Relaxed surfaces of CaHf3N4 (P63/mmc)

Miller indices refer to the conventional cell with roughly a = 3.2 Å, c = 21.8 Å. A slab's termination, or an adsorbate's site, needn't be the most stable one. Unless it was free, the lattice is the bulk crystal's, which may come from another functional.

A (0001) slab (4 Ca, 12 Hf and 16 N atoms), relaxed in RPBE:
32
Lattice="3.2654 0 0 0 5.6559 0 0 0 36.978" pbc="T T F"
Ca 1.633 1.069 7.64
N 0 0.06 9.142
N 1.633 2.761 9.286
Hf 1.633 4.67 10.208
Hf 0 1.901 10.359
N 1.633 0.903 11.702
N 0 3.789 11.666
Hf 1.633 2.829 13.015
Hf 0 5.64 13
N 0 1.875 14.319
N 1.633 4.709 14.319
Hf 1.633 0.935 15.66
Hf 0 3.761 15.663
N 1.633 2.82 16.837
N 0 5.648 16.841
Ca 0 1.877 18.491
Ca 1.633 4.705 18.487
N 1.633 2.82 20.137
N 0 5.648 20.141
Hf 1.633 0.933 21.315
Hf 0 3.763 21.318
N 0 1.881 22.659
N 1.633 4.703 22.659
Hf 0 0.001 23.963
Hf 1.633 2.813 23.978
N 1.633 0.961 25.312
N 0 3.731 25.276
Hf 1.633 4.728 26.619
Hf 0 1.842 26.77
N 0 5.589 27.692
N 1.633 2.888 27.836
Ca 0 3.897 29.338

A (0001) slab with O added as an adsorbate (8 Ca, 24 Hf, 32 N and 1 O atoms), relaxed in RPBE with the first 54 atoms held:
65
Lattice="3.2654 5.6559 0 -3.2654 5.6559 0 0 0 36.978" pbc="T T F"
Ca -1.633 6.725 6.39
Ca 1.633 6.725 6.39
N 0 0.06 7.892
N 0 5.716 7.892
N -1.633 8.417 8.036
N 1.633 8.417 8.036
Hf -1.633 4.67 8.958
Hf 1.633 4.67 8.958
Hf 0 1.901 9.109
Hf 0 7.556 9.109
N 0 3.789 10.416
N 0 9.445 10.416
N -1.633 6.559 10.452
N 1.633 6.559 10.452
Hf 0 5.64 11.75
Hf 0 11.296 11.75
Hf -1.633 2.829 11.765
Hf 1.633 2.829 11.765
N 0 1.875 13.069
N -1.633 4.709 13.069
N 1.633 4.709 13.069
N 0 7.531 13.069
Hf 0 3.761 14.413
Hf -1.633 6.591 14.41
Hf 1.633 6.591 14.41
Hf 0 9.417 14.413
N 0 5.648 15.591
N -1.633 8.476 15.587
N 1.633 8.476 15.587
N 0 11.304 15.591
Ca 0 1.877 17.241
Ca -1.633 4.705 17.237
Ca 1.633 4.705 17.237
Ca 0 7.533 17.241
N 0 5.648 18.891
N -1.633 8.476 18.887
N 1.633 8.476 18.887
N 0 11.304 18.891
Hf 0 3.763 20.068
Hf -1.633 6.589 20.065
Hf 1.633 6.589 20.065
Hf 0 9.419 20.068
N 0 1.881 21.409
N -1.633 4.703 21.409
N 1.633 4.703 21.409
N 0 7.537 21.409
Hf 0 0.001 22.713
Hf 0 5.657 22.713
Hf -1.633 8.468 22.728
Hf 1.633 8.468 22.728
N 0 3.731 24.026
N 0 9.387 24.026
N -1.633 6.617 24.062
N 1.633 6.617 24.062
Hf -1.632 4.715 25.431
Hf 1.633 4.724 25.419
Hf 0.001 1.855 25.561
Hf 0 7.511 25.561
N -0.003 5.601 26.435
N 0.004 11.257 26.435
N -1.632 2.86 26.545
N 1.633 2.87 26.516
Ca 0.063 3.922 28.281
Ca -0.062 9.578 28.281
O 1.633 4.083 29.53

A (0001) slab with O added as an adsorbate (8 Ca, 24 Hf, 32 N and 1 O atoms), relaxed in RPBE with the first 54 atoms held:
65
Lattice="3.2654 5.6559 0 -3.2654 5.6559 0 0 0 36.978" pbc="T T F"
Ca -1.633 6.725 6.39
Ca 1.633 6.725 6.39
N 0 0.06 7.892
N 0 5.716 7.892
N -1.633 8.417 8.036
N 1.633 8.417 8.036
Hf -1.633 4.67 8.958
Hf 1.633 4.67 8.958
Hf 0 1.901 9.109
Hf 0 7.556 9.109
N 0 3.789 10.416
N 0 9.445 10.416
N -1.633 6.559 10.452
N 1.633 6.559 10.452
Hf 0 5.64 11.75
Hf 0 11.296 11.75
Hf -1.633 2.829 11.765
Hf 1.633 2.829 11.765
N 0 1.875 13.069
N -1.633 4.709 13.069
N 1.633 4.709 13.069
N 0 7.531 13.069
Hf 0 3.761 14.413
Hf -1.633 6.591 14.41
Hf 1.633 6.591 14.41
Hf 0 9.417 14.413
N 0 5.648 15.591
N -1.633 8.476 15.587
N 1.633 8.476 15.587
N 0 11.304 15.591
Ca 0 1.877 17.241
Ca -1.633 4.705 17.237
Ca 1.633 4.705 17.237
Ca 0 7.533 17.241
N 0 5.648 18.891
N -1.633 8.476 18.887
N 1.633 8.476 18.887
N 0 11.304 18.891
Hf 0 3.763 20.068
Hf -1.633 6.589 20.065
Hf 1.633 6.589 20.065
Hf 0 9.419 20.068
N 0 1.881 21.409
N -1.633 4.703 21.409
N 1.633 4.703 21.409
N 0 7.537 21.409
Hf 0 0.001 22.713
Hf 0 5.657 22.713
Hf -1.633 8.468 22.728
Hf 1.633 8.468 22.728
N 0 3.731 24.026
N 0 9.387 24.026
N -1.633 6.617 24.062
N 1.633 6.617 24.062
Hf -1.577 4.714 25.412
Hf -0.008 7.49 25.445
Hf 1.701 4.729 25.459
N 1.592 8.482 26.368
N 0.036 5.612 26.475
N -1.475 8.588 26.719
N 0.043 11.125 26.718
Hf 0.013 1.91 27.092
Ca 0.552 9.185 28.233
Ca 0.613 4.717 28.547
O -0.472 2.812 28.827
